Relaxed structures: CdTe/Cd0.875Mg0.125Se0.1875Te0.8125 on CdTe(001)

Each layer is strained to the substrate's lattice, and an alloy is one quasirandom cell.

A superlattice of the two layers (Cd46Mg2Se5Te43), relaxed in r2SCAN:
96
Lattice="9.232 0 0 0 9.232 0 0 0 38.5165" pbc="T T T"
Cd 0.025 4.512 0.746
Cd 9.23 0.098 0.783
Cd 4.589 4.606 0.843
Cd 4.618 0.009 0.88
Te 6.949 4.597 2.407
Te 2.281 0.02 2.46
Te 6.951 0.02 2.459
Te 2.279 4.594 2.458
Cd 6.947 6.908 4.046
Cd 2.305 2.307 4.115
Cd 6.927 2.326 4.092
Cd 2.28 6.924 4.063
Te 4.622 2.311 5.726
Te 9.226 2.311 5.738
Te 4.618 6.922 5.67
Te 9.225 6.921 5.722
Cd 4.615 4.635 7.338
Cd 4.617 9.214 7.333
Cd -0.001 4.622 7.364
Cd 9.229 9.228 7.359
Te 2.314 4.62 8.983
Te 6.917 4.62 8.983
Te 2.314 9.229 8.983
Te 6.916 9.229 8.982
Cd 2.308 2.31 10.616
Cd 6.923 2.308 10.611
Cd 2.308 6.923 10.621
Cd 6.924 6.925 10.617
Te 4.619 2.314 12.248
Te 9.228 2.314 12.253
Te 4.619 6.919 12.25
Te 9.229 6.92 12.253
Cd 0.001 -0.001 13.881
Cd 4.616 0.001 13.87
Cd 4.634 4.617 13.891
Cd 9.214 4.619 13.899
Te 2.313 4.624 15.506
Te 2.314 9.228 15.506
Te 6.919 9.228 15.508
Te 6.919 4.624 15.561
Cd 2.316 2.314 17.124
Cd 2.331 6.923 17.147
Cd 6.92 2.284 17.163
Cd 6.902 6.953 17.186
Te 0.018 2.289 18.762
Te 4.601 2.286 18.785
Te 0.017 6.948 18.769
Te 4.6 6.947 18.836
Cd 0.102 0.003 20.427
Cd 4.627 4.592 20.409
Cd 9.222 4.618 20.351
Cd 4.518 0.027 20.49
Se 2.283 0.029 21.989
Te 6.953 0.028 21.971
Te 2.285 4.601 21.986
Te 6.949 4.597 22.024
Cd 2.211 2.227 23.543
Cd 2.29 7.022 23.466
Cd 6.952 6.958 23.584
Cd 7.037 2.281 23.664
Te 4.586 2.275 25.1
Te 4.585 6.962 25.118
Se 0.045 2.3 25.152
Te 0.043 6.924 25.174
Mg 0.013 4.477 26.562
Cd 0.082 0.088 26.699
Cd 4.613 4.611 26.682
Cd 4.527 0.012 26.778
Se 2.286 0.018 28.238
Te 2.251 4.603 28.213
Te 6.985 4.576 28.232
Te 6.94 0.046 28.261
Cd 2.296 7.012 29.723
Cd 2.306 2.227 29.758
Cd 6.935 6.929 29.835
Mg 6.923 2.309 29.858
Te 0.005 2.263 31.397
Te 4.606 2.266 31.393
Te 0.039 6.961 31.422
Te 4.578 6.954 31.415
Cd 0.029 4.605 32.965
Cd 4.585 4.594 32.988
Cd 0.092 0.004 33.095
Cd 4.521 0.011 33.104
Se 2.297 0.027 34.622
Te 6.932 0.019 34.615
Te 2.294 4.593 34.633
Te 6.936 4.589 34.579
Cd 2.303 7.024 36.101
Cd 2.216 2.216 36.192
Cd 6.926 6.91 36.178
Cd 7.021 2.312 36.263
Se 0.021 2.289 37.75
Te 4.598 2.291 37.745
Te 0.021 6.937 37.767
Te 4.593 6.939 37.762
